Relaxed structures from a DFT study of an O vacancy near the interface of amorphous Al2O3 on amorphous InGaZn4O7

They can include metastable forms and reference structures, such as a clean host or a free molecule. Learned potentials proposed many of the starting structures, and made any amorphous part.

A periodic cell (Al52Ga11In11O154Zn44), relaxed in r2SCAN:
272
Lattice="11 0 0 0 11 0 0 0 25.5228" pbc="T T T"
O 2.169 0.282 0
Al 3.613 1.311 0.055
Zn 3.535 4.335 0.065
Zn 0.551 1.287 0.242
O 5.487 3.829 0.177
O 8.566 7.731 0.184
Al 10.68 4.531 0.357
Zn 2.246 6.937 0.391
Zn 5.081 8.615 0.396
Ga 6.636 0.474 0.511
Zn 10.515 7.87 0.47
O 6.999 9.704 0.578
In 7.57 5.795 0.691
O 3.195 8.807 0.792
Zn 8.604 2.29 1.419
O 6.001 7.184 1.435
O 2.981 5.565 1.45
O 3.935 1.865 1.701
O 10.409 1.549 1.848
O 6.858 1.357 2.107
O 7.751 3.96 2.08
O 10.843 4.45 2.145
O 0.855 7.593 2.104
In 7.742 8.439 2.136
In 5.684 3.187 2.284
Zn 4.447 6.511 2.388
Zn 1.331 5.688 2.586
O 8.656 6.574 2.556
Zn 2.351 8.899 2.638
Zn 10.724 10.889 2.814
O 9.536 9.363 2.958
O 1.667 10.683 3.022
Ga 3.034 0.957 3.06
Zn 0.322 2.77 3.189
O 4.881 4.885 3.337
Zn 10.501 7.714 3.58
O 3.788 7.91 3.619
In 8.938 4.818 3.654
O 6.946 9.594 3.651
Zn 6.317 0.619 3.836
O 2.162 2.455 3.8
O 4.407 10.982 3.789
O 5.462 2.509 4.391
O 1.946 5.486 4.445
Zn 5.235 8.995 4.434
Ga 8.641 10.048 4.6
O 10.209 3.389 4.726
In 3.421 3.871 4.675
O 10.276 0.196 4.794
Zn 5.737 5.8 4.843
O 0.928 8.405 4.875
O 9.949 6.323 5.03
Zn 2.602 7.315 5.087
O 7.559 5.05 5.28
Zn 1.001 10.357 5.276
O 7.659 0.466 5.351
Zn 4.335 0.639 5.646
O 6.369 7.43 5.575
In 0.378 4.868 5.76
O 8.948 8.671 5.773
Zn 9.462 1.607 5.933
Ga 8.147 6.905 5.918
O 2.472 0.355 6.101
O 4.65 4.696 6.095
In 6.466 3.288 6.169
O 5.014 9.817 6.19
O 1.854 3.647 6.67
In 10.758 8.018 6.657
O 3.29 7.761 6.823
Zn 6.626 10.846 6.902
O 5.423 1.526 7.02
Zn 1.552 1.713 7.011
O 8.236 2.533 7.125
Zn 5.4 8.214 7.248
Zn 2.939 9.683 7.27
O 0.609 6.221 7.425
O 0.829 9.613 7.405
O 10.752 1.56 7.595
O 8.79 6.988 7.735
Zn 4.699 5.169 7.975
O 6.281 4.104 8.195
Zn 2.369 6.884 8.242
O 6.707 9.634 8.395
Zn 4.252 1.325 8.548
Zn 9.756 2.955 8.541
Ga 1.982 3.923 8.529
O 5.612 6.803 8.528
Zn 0.102 10.898 8.666
Zn 7.064 2.421 8.757
Zn 7.319 5.705 8.842
O 3.829 10.45 8.821
O 2.567 2.208 8.92
Zn 10.281 5.817 8.944
O 3.138 5.199 9.134
In 8.348 8.612 9.183
O 8.825 4.576 9.326
O 0.411 4.071 9.44
O 9.453 10.309 9.491
O 5.715 1.537 9.887
O 2.375 7.816 9.861
Zn 5.75 10.396 10.036
O 8.616 2.172 10.065
O 10.527 7.233 10.223
O 1.072 0.045 10.372
O 7.55 7.139 10.408
Zn 5.551 7.36 10.377
In 2.844 9.763 10.546
Ga 8.668 0.468 10.732
In 2.112 1.815 10.981
Ga 8.405 3.818 11.086
Ga 1.112 7.399 11.113
O 4.787 8.995 11.071
Zn 3.49 5.259 11.204
Ga 5.443 2.638 11.323
O 6.588 4.111 11.33
O 7.235 10.516 11.295
Zn 0.345 4.503 11.389
O 3.743 3.34 11.588
O 3.538 0.477 11.677
Zn 9.055 7.069 11.7
Zn 10.884 10.019 11.789
O 9.55 5.086 11.873
O 1.684 5.831 12.031
O 4.88 6.37 11.978
O 1.488 8.916 12.12
O 0.714 2.77 12.199
O 9.709 0.5 12.267
O 9.509 8.762 12.392
O 8.422 2.746 12.793
Zn 6.434 5.537 12.776
Zn 4.542 8.273 12.826
Zn 8.104 9.873 12.911
O 5.704 1.736 13.026
Ga 10.148 2.123 13.177
Al 4.233 0.604 13.272
O 7.873 6.482 13.72
Zn 9.544 5.434 13.835
Zn 4.292 3.351 13.888
Al 1.822 6.003 13.941
Ga 7.116 2.539 14.039
O 2.958 7.429 13.96
O 4.505 10.048 13.976
Zn 1.635 2.579 14.141
Zn 1.582 9.134 14.093
O 3.311 1.682 14.249
O 2.683 4.425 14.227
O 0.139 6.595 14.199
O 6.162 4.16 14.307
O 0.189 1.28 14.414
O 10.317 3.746 14.383
O 5.64 7.894 14.611
O 7.288 10.132 14.636
Al 7.431 7.398 15.207
Al 4.085 7.301 15.287
Al 5.66 9.707 15.276
Al 0.407 10.897 15.422
O 7.714 1.725 15.617
Al 8.124 0.03 15.895
O 9.743 10.377 15.925
O 4.335 5.713 16.03
O 1.767 5.949 15.97
Al 0.114 6.686 15.987
O 9.007 7.733 16.019
Al 10.678 3.713 16.077
Al 2.839 4.418 16.121
Al 5.93 4.647 16.078
O 1.437 3.199 16.218
O 4.596 3.271 16.154
O 6.827 6.245 16.402
O 5.304 0.058 16.53
O 10.082 5.356 16.608
O 3.499 8.096 16.727
O 6.454 8.809 16.749
O 7.441 4.004 16.931
O 0.959 0.413 16.952
Al 4.809 1.736 17.029
O 0.434 8.195 16.958
Al 9.813 8.946 16.961
O 9.837 2.717 17.204
Al 1.581 1.901 17.468
Al 7.962 2.356 17.474
Al 8.495 5.321 17.527
O 7.746 0.014 17.674
Al 3.541 6.338 17.685
Al 2.046 8.562 17.709
O 3.273 1.475 17.887
O 3.052 4.628 17.932
Al 6.441 7.397 17.936
Al 6.108 10.189 17.985
O 6.141 2.244 18.149
O 5.071 6.418 18.563
O 7.785 6.516 18.671
O 2.355 7.13 18.673
O 9.493 9.369 18.663
O 2.267 9.926 18.778
O 1.082 2.841 18.885
O 8.766 1.835 19.105
Al 10.182 2.994 19.078
O 9.179 4.495 19.068
O 5.958 8.76 19.112
Al 8.96 0.079 19.241
Al 3.334 0.273 19.202
O 5.096 0.075 19.303
Al 2.479 4.064 19.503
Al 5.751 2.992 19.686
O 3.941 3.018 20.09
O 6.481 4.563 20.095
O 1.133 5.209 20.076
Al 9.992 8.422 20.065
O 10.68 0.19 20.238
Al 8.235 5.519 20.178
Al 5.231 5.798 20.213
O 0.714 8.349 20.188
Al 1.964 6.908 20.373
Al 1.186 10.066 20.387
O 9.409 6.883 20.503
O 7.745 10.729 20.533
Al 5.018 8.555 20.608
O 2.449 0.333 20.748
O 3.573 5.492 20.669
Al 6.096 0.264 20.853
O 10.531 2.963 20.924
O 3.292 8.261 21.002
O 5.911 1.987 21.13
O 5.859 7.09 21.245
Al 0.543 4.302 21.438
O 9.485 9.114 21.631
Al 10.741 1.363 21.657
O 5.285 9.918 21.665
Al 4.282 2.564 21.839
O 2.166 3.704 22.047
O 8.35 5.487 22.047
O 1.813 6.573 22.164
Al 9.024 7.239 22.207
Al 8.394 10.424 22.217
O 0.933 10.021 22.348
O 9.221 1.071 22.498
Al 3.265 5.264 22.529
Al 2.342 0.255 22.555
O 3.956 1.08 22.745
O 4.717 4.02 22.811
Al 2.965 8.005 22.776
O 1.065 1.555 22.917
O 6.831 0.26 22.991
O 10.761 4.754 22.977
O 7.631 7.874 23.04
Al 5.968 7.163 23.133
O 4.198 6.761 23.19
O 10.431 7.446 23.292
O 7.538 3.318 23.412
Al 8.934 4.525 23.368
Al 10.616 9.261 23.385
Al 5.058 10.513 23.391
Al 7.899 1.598 23.549
O 3.242 9.795 23.493
Al 0.804 6.301 23.684
Al 1.634 3.195 23.774
O 8.964 9.905 23.886
Al 6.026 4.157 24.023
O 2.258 5.026 24.102
O 5.741 8.82 24.104
O 6.531 5.818 24.241
O 1.927 7.816 24.244
Al 7.704 8.854 24.567
O 3.026 2.683 24.738
Al 2.111 9.534 25.023
O 5.039 0.376 25.084
O 0.392 3.106 25.114
O 9.065 4.681 25.147
O 0.291 9.502 25.093
O 8.026 1.425 25.276
O 0.334 6.103 25.449

A periodic cell (Al52Ga11In11O154Zn44), relaxed in r2SCAN:
272
Lattice="11 0 0 0 11 0 0 0 25.5228" pbc="T T T"
Al 3.603 1.339 0.052
Zn 3.543 4.38 0.053
Zn 0.543 1.325 0.217
O 5.497 3.877 0.176
O 8.547 7.741 0.177
Al 10.664 4.57 0.358
Zn 2.23 6.953 0.375
Zn 5.072 8.624 0.387
Ga 6.631 0.49 0.52
Zn 10.501 7.888 0.459
O 6.991 9.719 0.584
In 7.547 5.806 0.674
O 3.186 8.823 0.79
Zn 8.606 2.295 1.434
O 2.978 5.591 1.446
O 5.996 7.19 1.437
O 3.938 1.862 1.71
O 10.415 1.552 1.847
O 6.859 1.36 2.125
O 7.749 3.975 2.075
O 10.839 4.467 2.148
O 0.856 7.593 2.101
In 7.738 8.446 2.128
In 5.685 3.19 2.284
Zn 4.446 6.512 2.393
Zn 1.342 5.693 2.594
O 8.68 6.592 2.569
Zn 2.349 8.889 2.637
Zn 10.723 10.89 2.814
O 9.535 9.361 2.96
O 1.671 10.674 3.04
Ga 3.043 0.948 3.068
Zn 0.329 2.773 3.179
O 4.862 4.875 3.337
In 8.941 4.816 3.648
Zn 10.48 7.685 3.55
O 3.788 7.907 3.63
O 6.946 9.581 3.66
O 2.158 2.433 3.816
O 4.403 10.979 3.828
Zn 6.31 0.618 3.857
O 5.481 2.509 4.395
O 1.946 5.464 4.457
Zn 5.254 8.96 4.451
Ga 8.644 10.018 4.607
O 10.203 3.368 4.72
In 3.422 3.844 4.69
O 10.284 0.165 4.802
Zn 5.737 5.758 4.842
O 0.923 8.373 4.861
O 9.952 6.303 5.049
Zn 2.605 7.3 5.091
O 7.562 5.019 5.283
Zn 1.014 10.32 5.254
O 7.67 0.443 5.358
O 6.355 7.388 5.582
Zn 4.317 0.549 5.701
In 0.378 4.829 5.767
O 8.925 8.642 5.798
Zn 9.449 1.58 5.921
Ga 8.131 6.867 5.926
O 4.654 4.667 6.11
O 2.462 0.263 6.171
In 6.463 3.248 6.183
O 5.067 9.77 6.215
In 10.751 7.955 6.622
O 1.854 3.592 6.661
O 3.283 7.729 6.841
Zn 6.656 10.806 6.919
O 5.421 1.472 7.046
Zn 1.548 1.661 7.03
O 8.225 2.485 7.14
Zn 5.378 8.166 7.26
O 0.593 6.175 7.442
O 0.793 9.53 7.433
Zn 2.862 9.614 7.385
O 10.735 1.499 7.598
O 8.764 6.911 7.746
Zn 4.713 5.139 7.99
O 6.277 4.052 8.215
Zn 2.364 6.809 8.237
O 6.774 9.625 8.437
Zn 9.736 2.889 8.541
Ga 2.009 3.851 8.523
Zn 4.267 1.193 8.582
O 5.638 6.773 8.553
Zn 0.083 10.853 8.647
Zn 7.025 2.359 8.78
O 2.597 2.135 8.895
Zn 7.332 5.637 8.863
O 3.871 10.312 8.907
Zn 10.276 5.753 8.973
O 3.145 5.141 9.134
In 8.364 8.522 9.181
O 8.828 4.492 9.341
O 0.429 4.026 9.415
O 9.55 10.151 9.687
O 5.729 1.4 9.934
O 2.366 7.744 9.859
O 8.584 2.065 10.066
Zn 5.726 10.242 10.092
O 10.455 7.184 10.274
O 1.174 10.986 10.273
Zn 5.564 7.295 10.413
O 7.57 7.09 10.464
In 2.866 9.632 10.668
Ga 8.581 0.386 10.796
In 2.161 1.719 10.977
Ga 8.451 3.709 11.102
Ga 1.097 7.298 11.084
Zn 3.485 5.14 11.214
O 4.781 8.858 11.238
O 6.627 3.939 11.327
O 7.24 10.317 11.341
Ga 5.441 2.505 11.368
Zn 0.434 4.428 11.372
O 3.739 3.218 11.53
Zn 10.795 9.987 11.459
O 3.532 0.347 11.768
O 9.634 4.965 11.841
Zn 9.031 7.018 11.789
O 4.957 6.157 11.95
O 1.722 5.793 12.052
O 1.263 8.851 12.062
O 9.772 0.454 12.177
O 0.739 2.688 12.152
O 9.538 8.691 12.728
Zn 6.504 5.334 12.758
O 8.459 2.677 12.879
Zn 4.749 7.867 12.972
Zn 7.853 9.611 13.045
O 5.671 1.637 13.099
Ga 10.186 2.012 13.114
Al 4.157 0.561 13.372
O 8.027 6.257 13.612
Zn 9.71 5.316 13.789
Zn 0.235 8.754 13.827
O 3.02 7.544 13.872
Zn 4.304 3.299 13.986
Al 2.009 6.087 14.023
Ga 7.116 2.446 14.105
Zn 1.574 2.681 14.132
O 6.334 8.321 14.1
O 3.211 1.686 14.235
O 2.715 4.441 14.224
O 0.243 6.705 14.23
O 6.175 4.092 14.313
O 4.211 10.005 14.277
O 0.222 1.212 14.36
O 10.529 3.724 14.385
O 7.201 10.621 14.602
Al 2.808 8.973 14.869
Al 7.557 7.319 14.975
Al 5.76 9.748 15.233
Al 0.328 10.901 15.434
O 7.769 1.888 15.762
O 8.992 7.834 15.888
Al 8.082 0.179 15.989
Al 5.883 4.77 16.041
O 4.33 5.685 16.023
O 1.832 6.01 16.013
O 9.684 10.454 15.999
O 4.576 3.239 16.125
Al 10.755 3.773 16.105
Al 2.96 4.402 16.125
Al 0.199 6.722 16.053
O 1.485 3.221 16.233
O 6.806 6.363 16.23
O 5.316 0.161 16.53
O 3.104 8.576 16.524
O 10.103 5.423 16.576
O 6.288 8.88 16.695
O 1.047 0.401 16.883
O 7.389 4.153 16.961
O 0.321 8.222 17.046
Al 9.706 8.974 16.98
Al 4.823 1.779 17.082
O 9.851 2.838 17.223
Al 3.475 6.409 17.44
Al 1.603 1.911 17.46
Al 7.946 2.539 17.516
Al 8.524 5.389 17.514
O 7.695 10.981 17.733
Al 6.386 7.443 17.793
Al 1.912 8.708 17.805
O 3.276 1.526 17.931
O 3.041 4.678 17.928
Al 6.032 10.226 17.967
O 6.146 2.332 18.191
O 4.998 6.527 18.442
O 7.752 6.592 18.575
O 2.411 7.229 18.594
O 9.467 9.423 18.683
O 1.072 2.852 18.878
O 2.184 10.056 18.872
O 8.768 1.885 19.077
Al 10.187 3.052 19.084
O 9.154 4.56 19.065
O 5.952 8.805 19.08
Al 8.903 0.122 19.241
O 5.064 0.123 19.326
Al 3.306 0.36 19.271
Al 2.471 4.107 19.468
Al 5.719 3.075 19.715
O 1.127 5.254 20.041
O 3.915 3.068 20.107
O 6.437 4.666 20.055
Al 8.172 5.602 20.142
Al 5.179 5.911 20.09
Al 9.992 8.487 20.071
O 0.718 8.393 20.16
O 10.658 0.242 20.271
Al 2.019 6.943 20.316
Al 1.166 10.133 20.446
O 9.333 6.969 20.466
O 3.554 5.564 20.635
Al 5.022 8.626 20.577
O 7.734 10.794 20.566
O 2.431 0.424 20.818
Al 6.081 0.325 20.859
O 10.525 3.023 20.924
O 3.292 8.319 20.979
O 5.888 2.049 21.148
O 5.841 7.142 21.196
Al 0.551 4.362 21.424
O 9.499 9.17 21.648
Al 10.725 1.426 21.67
O 5.28 9.97 21.669
Al 4.244 2.61 21.856
O 2.163 3.747 22.046
O 8.35 5.528 22.022
O 1.806 6.614 22.131
Al 9.008 7.279 22.19
Al 8.39 10.474 22.235
O 0.934 10.052 22.378
O 9.214 1.123 22.525
Al 3.264 5.318 22.505
Al 2.331 0.31 22.606
O 3.948 1.134 22.793
O 4.696 4.067 22.816
Al 2.952 8.052 22.75
O 1.042 1.607 22.946
O 6.822 0.305 23.014
O 10.763 4.795 22.968
O 7.615 7.92 23.014
Al 5.955 7.203 23.091
O 4.19 6.811 23.162
Al 8.93 4.57 23.348
O 10.415 7.474 23.28
O 7.53 3.364 23.408
Al 10.599 9.29 23.389
Al 5.055 10.551 23.399
O 3.242 9.828 23.497
Al 7.883 1.646 23.564
Al 0.8 6.341 23.664
Al 1.622 3.252 23.78
O 8.95 9.935 23.902
Al 6.017 4.202 24.009
O 2.258 5.077 24.092
O 5.737 8.851 24.103
O 6.517 5.864 24.216
O 1.92 7.846 24.227
Al 7.685 8.875 24.561
O 3.002 2.727 24.765
Al 2.104 9.552 25.018
O 5.031 0.397 25.1
O 0.377 3.15 25.119
O 9.056 4.723 25.133
O 0.281 9.516 25.101
O 8.008 1.464 25.29
O 0.327 6.135 25.436
O 2.158 0.308 25.503

A periodic cell (Al52Ga11In11O154Zn44, charge +1, net moment 1 μB), relaxed in r2SCAN:
272
Lattice="11 0 0 0 11 0 0 0 25.5228" pbc="T T T"
Al 3.619 1.349 0.033
Zn 3.535 4.367 0.047
Zn 0.56 1.331 0.212
O 5.488 3.859 0.172
O 8.569 7.748 0.187
Al 10.685 4.565 0.349
Zn 2.243 6.968 0.394
Zn 5.092 8.636 0.408
Ga 6.644 0.497 0.519
Zn 10.522 7.886 0.456
O 7.012 9.728 0.588
In 7.574 5.817 0.685
O 3.205 8.835 0.798
Zn 8.615 2.313 1.419
O 2.99 5.586 1.438
O 6.017 7.197 1.447
O 3.933 1.881 1.691
O 10.423 1.562 1.834
O 6.868 1.375 2.119
O 7.753 3.99 2.071
O 10.853 4.464 2.14
O 0.875 7.595 2.093
In 7.752 8.453 2.137
In 5.689 3.197 2.275
Zn 4.457 6.514 2.384
Zn 1.352 5.689 2.586
O 8.708 6.603 2.577
Zn 2.359 8.896 2.641
Zn 10.716 10.901 2.797
Ga 3.048 0.959 3.046
O 9.546 9.365 2.969
O 1.671 10.684 3.035
Zn 0.335 2.777 3.176
O 4.874 4.881 3.332
Zn 10.491 7.683 3.532
In 8.947 4.819 3.647
O 3.797 7.906 3.625
O 6.957 9.591 3.664
Zn 6.325 0.621 3.842
O 2.164 2.437 3.809
O 4.41 10.983 3.799
O 5.471 2.508 4.39
Zn 5.253 8.978 4.433
O 1.951 5.473 4.451
Ga 8.659 10.027 4.614
O 10.209 3.381 4.717
In 3.428 3.853 4.672
O 10.294 0.18 4.795
Zn 5.744 5.774 4.833
O 0.945 8.393 4.84
O 9.96 6.325 5.054
Zn 2.619 7.3 5.088
Zn 1.047 10.346 5.191
O 7.568 5.029 5.277
O 7.676 0.454 5.353
O 6.37 7.404 5.569
Zn 4.325 0.587 5.663
In 0.382 4.847 5.761
O 8.933 8.664 5.828
Zn 9.448 1.593 5.908
Ga 8.145 6.878 5.92
O 2.469 0.286 6.148
O 4.655 4.678 6.096
In 6.463 3.263 6.169
O 5.034 9.782 6.203
In 10.782 7.981 6.595
O 1.848 3.605 6.655
O 3.28 7.728 6.846
Zn 6.643 10.81 6.893
O 5.425 1.482 7.03
Zn 1.535 1.674 7
O 8.226 2.502 7.129
Zn 5.376 8.164 7.228
Zn 2.898 9.638 7.337
O 0.595 6.197 7.443
O 0.829 9.523 7.452
O 10.731 1.503 7.594
O 8.751 6.896 7.747
Zn 4.695 5.141 7.974
O 6.265 4.057 8.209
Zn 2.352 6.848 8.259
O 6.766 9.627 8.408
Zn 9.73 2.898 8.526
Ga 2.001 3.868 8.509
O 5.618 6.775 8.525
Zn 4.258 1.22 8.552
Zn 0.074 10.851 8.618
Zn 7.02 2.357 8.753
Zn 7.323 5.638 8.828
O 2.586 2.147 8.878
Zn 10.271 5.768 8.949
O 3.876 10.331 8.897
O 3.131 5.161 9.132
In 8.353 8.522 9.14
O 8.826 4.5 9.336
O 0.424 4.031 9.41
O 9.535 10.151 9.679
O 5.713 1.425 9.907
O 2.354 7.753 9.912
Zn 5.701 10.251 10.035
O 8.579 2.065 10.06
O 10.457 7.169 10.293
O 1.173 10.98 10.26
O 7.541 7.093 10.422
Zn 5.54 7.294 10.373
In 2.866 9.65 10.643
Ga 8.557 0.384 10.783
In 2.156 1.732 10.945
Ga 8.445 3.706 11.076
Ga 1.082 7.308 11.124
Zn 3.468 5.137 11.196
O 4.771 8.856 11.22
Ga 5.43 2.52 11.341
O 6.631 3.935 11.337
O 7.17 10.378 11.319
Zn 0.422 4.433 11.351
Zn 10.793 10.016 11.406
O 3.724 3.219 11.514
Zn 8.981 6.954 11.733
O 3.516 0.358 11.752
O 9.621 4.953 11.841
O 4.949 6.146 11.925
O 0.74 2.691 12.143
O 1.704 5.787 12.073
O 1.191 8.865 12.145
O 9.755 0.444 12.166
O 9.355 8.673 12.635
Zn 6.48 5.32 12.754
O 8.487 2.697 12.904
Zn 4.757 7.843 12.925
Zn 7.693 9.592 12.994
O 5.674 1.664 13.085
Ga 10.203 1.991 13.082
Al 4.172 0.59 13.338
O 8.007 6.223 13.62
Zn 10.93 8.588 13.703
Zn 9.639 5.22 13.791
O 3.013 7.519 13.855
Zn 4.328 3.283 14.016
Al 1.983 6.06 14.014
Ga 7.125 2.451 14.101
Zn 1.601 2.706 14.102
O 6.306 8.302 14.098
O 3.219 1.676 14.245
O 2.755 4.439 14.223
O 0.198 6.708 14.213
O 4.245 10.014 14.2
O 0.285 1.158 14.297
O 6.182 4.096 14.333
O 10.588 3.71 14.4
O 7.16 10.615 14.59
Al 2.892 8.98 14.765
Al 7.538 7.301 14.965
Al 5.737 9.743 15.238
Al 0.18 0.138 15.617
O 7.779 1.88 15.765
O 8.986 7.855 15.84
Al 7.997 0.162 16.001
O 1.758 5.933 15.953
Al 0.179 6.721 16.033
O 9.626 10.449 15.983
O 4.585 3.253 16.145
Al 10.798 3.813 16.124
Al 2.937 4.421 16.133
Al 5.885 4.768 16.062
O 4.312 5.699 16.115
O 6.788 6.37 16.238
O 1.508 3.214 16.252
O 2.992 8.889 16.433
O 5.337 0.164 16.527
O 10.088 5.44 16.577
O 6.252 8.863 16.699
O 7.4 4.159 16.969
O 0.322 8.239 16.994
Al 9.687 8.961 16.976
O 0.896 0.521 17.065
Al 4.838 1.782 17.088
O 9.875 2.868 17.221
Al 1.637 1.985 17.546
Al 7.972 2.547 17.507
Al 8.548 5.368 17.544
Al 3.596 6.248 17.649
O 7.691 10.936 17.746
Al 6.418 7.429 17.812
Al 1.916 8.726 17.773
O 3.295 1.511 17.939
O 3.027 4.604 17.987
Al 6.024 10.208 17.98
O 6.173 2.323 18.187
O 5.103 6.444 18.533
O 2.49 7.258 18.549
O 7.806 6.602 18.577
O 9.489 9.408 18.679
O 2.185 10.053 18.866
O 8.788 1.867 19.049
O 1.089 2.885 18.954
Al 10.199 3.044 19.099
O 9.173 4.549 19.079
O 5.952 8.775 19.082
Al 8.924 0.109 19.245
O 5.083 0.108 19.334
Al 3.325 0.336 19.274
Al 2.504 4.107 19.595
Al 5.776 3.048 19.724
O 1.133 5.311 20.033
O 3.976 3.049 20.137
O 6.503 4.63 20.098
O 0.739 8.392 20.125
Al 10.01 8.47 20.072
Al 8.211 5.593 20.168
Al 5.246 5.86 20.191
O 10.666 0.252 20.271
Al 2.023 6.977 20.306
Al 1.171 10.143 20.439
O 9.381 6.945 20.486
O 3.579 5.541 20.629
Al 5.045 8.598 20.591
O 7.759 10.772 20.565
O 2.451 0.414 20.813
Al 6.11 0.293 20.873
O 10.5 3.047 20.939
O 3.314 8.299 20.968
O 5.959 2.023 21.153
O 5.882 7.131 21.231
Al 0.516 4.414 21.407
O 9.518 9.159 21.642
Al 10.734 1.444 21.667
O 5.303 9.942 21.675
Al 4.339 2.578 21.868
O 2.134 3.787 21.986
O 8.355 5.538 22.039
O 1.824 6.631 22.127
Al 9.03 7.284 22.207
Al 8.418 10.467 22.238
O 0.955 10.043 22.367
O 9.228 1.123 22.522
Al 3.264 5.315 22.505
Al 2.353 0.304 22.599
O 3.987 1.112 22.78
O 4.715 4.063 22.807
Al 2.97 8.047 22.754
O 1.068 1.611 22.918
O 6.843 0.288 23.011
O 10.76 4.819 22.968
O 7.638 7.924 23.034
Al 5.976 7.206 23.126
O 4.208 6.802 23.157
O 10.439 7.483 23.291
O 7.537 3.364 23.409
Al 8.935 4.572 23.36
Al 10.629 9.293 23.398
Al 5.076 10.532 23.406
O 3.26 9.821 23.492
Al 7.894 1.644 23.558
Al 1.629 3.252 23.743
Al 0.82 6.345 23.669
O 8.982 9.937 23.902
Al 6.027 4.202 24.022
O 2.263 5.064 24.07
O 5.751 8.845 24.118
O 6.533 5.861 24.237
O 1.945 7.841 24.235
Al 7.713 8.885 24.573
O 3.019 2.722 24.718
Al 2.127 9.555 25.022
O 5.046 0.395 25.098
O 0.394 3.149 25.095
O 9.069 4.718 25.141
O 0.307 9.518 25.105
O 8.021 1.465 25.284
O 0.348 6.131 25.437
O 2.175 0.316 25.485
